Relaxed surfaces of NMgLi (F-43m)

Miller indices refer to the conventional cell with roughly a = 5.0 Å. A slab's termination, or an adsorbate's site, needn't be the most stable one. Unless it was free, the lattice is the bulk crystal's, which may come from another functional.

A (110) slab (5 Li, 5 Mg and 5 N atoms), relaxed in r2SCAN:
15
Lattice="3.5065 0 0 0 4.959 0 0 0 21.3331" pbc="T T F"
Li 1.753 3.833 6.907
N 0 0.041 7.251
Mg 1.753 1.117 7.304
N 1.753 2.469 8.896
Mg 0 3.713 8.867
Li 0 1.245 8.962
Mg 1.753 1.213 10.667
Li 1.753 3.716 10.667
N 0 4.949 10.667
Li 0 1.245 12.372
N 1.753 2.469 12.437
Mg 0 3.713 12.466
Mg 1.753 1.117 14.029
N 0 0.041 14.082
Li 1.753 3.833 14.427

A (110) slab with H added as an adsorbate (1 H, 10 Li, 10 Mg and 10 N atoms, net moment 1 μB), relaxed in r2SCAN with the first 18 atoms held:
31
Lattice="3.5065 4.959 0 -3.5065 4.959 0 0 0 21.3331" pbc="T T F"
Li -1.753 3.833 5.657
Li 1.753 3.833 5.657
N 0 0.041 6.001
N 0 5 6.001
Mg -1.753 6.076 6.054
Mg 1.753 6.076 6.054
Mg 0 3.713 7.617
N -1.753 7.428 7.646
N 1.753 7.428 7.646
Mg 0 8.672 7.617
Li 0 1.245 7.712
Li 0 6.204 7.712
Li -1.753 3.716 9.417
Li 1.753 3.716 9.417
N 0 4.949 9.417
Mg -1.753 6.172 9.417
Mg 1.753 6.172 9.417
N 0 9.908 9.417
Li 0.08 1.248 11.125
Li -0.059 6.234 11.133
N -1.751 7.422 11.093
N -1.756 2.496 11.216
Mg 0.068 3.698 11.184
Mg -0.089 8.696 11.245
Mg 1.78 6.02 12.746
N -0.105 5.106 12.769
N 0.099 0.155 12.866
Li -1.77 3.925 12.855
Mg -1.783 6.426 12.947
H 0.097 4.68 13.68
Li -0.389 9.064 14.369

A (110) slab with H added as an adsorbate (1 H, 10 Li, 10 Mg and 10 N atoms, net moment 1 μB), relaxed in r2SCAN with the first 18 atoms held:
31
Lattice="3.5065 4.959 0 -3.5065 4.959 0 0 0 21.3331" pbc="T T F"
Li -1.753 3.833 5.657
Li 1.753 3.833 5.657
N 0 0.041 6.001
N 0 5 6.001
Mg -1.753 6.076 6.054
Mg 1.753 6.076 6.054
Mg 0 3.713 7.617
N -1.753 7.428 7.646
N 1.753 7.428 7.646
Mg 0 8.672 7.617
Li 0 1.245 7.712
Li 0 6.204 7.712
Li -1.753 3.716 9.417
Li 1.753 3.716 9.417
N 0 4.949 9.417
Mg -1.753 6.172 9.417
Mg 1.753 6.172 9.417
N 0 9.908 9.417
Li -0.071 6.294 11.077
N -1.753 7.423 11.101
Li 0.111 1.244 11.151
N -1.765 2.498 11.21
Mg 0.054 3.703 11.2
Mg -0.083 8.706 11.256
N -0.152 5.163 12.716
Mg 1.749 5.977 12.688
N 0.065 0.135 12.876
Li -1.76 3.997 12.901
Mg -1.827 6.473 13.068
Li -0.637 8.976 14.276
H -1.59 7.556 14.55

A (110) slab (10 Li, 10 Mg and 10 N atoms), relaxed in r2SCAN with the first 18 atoms held:
30
Lattice="3.5065 4.959 0 -3.5065 4.959 0 0 0 21.3331" pbc="T T F"
Li -1.753 3.833 5.657
Li 1.753 3.833 5.657
N 0 0.041 6.001
N 0 5 6.001
Mg -1.753 6.076 6.054
Mg 1.753 6.076 6.054
Mg 0 3.713 7.617
N -1.753 7.428 7.646
N 1.753 7.428 7.646
Mg 0 8.672 7.617
Li 0 1.245 7.712
Li 0 6.204 7.712
Li -1.753 3.716 9.417
Li 1.753 3.716 9.417
N 0 4.949 9.417
Mg -1.753 6.172 9.417
Mg 1.753 6.172 9.417
N 0 9.908 9.417
Li 0 1.252 11.119
Li 0 6.211 11.119
Mg 0 3.717 11.219
N -1.753 7.429 11.184
N 1.753 7.43 11.186
Mg 0 8.676 11.219
N 0 0.044 12.836
N 0.001 5.003 12.837
Mg -1.753 6.079 12.773
Mg 1.754 6.08 12.772
Li -1.754 3.838 13.194
Li 1.752 3.842 13.195
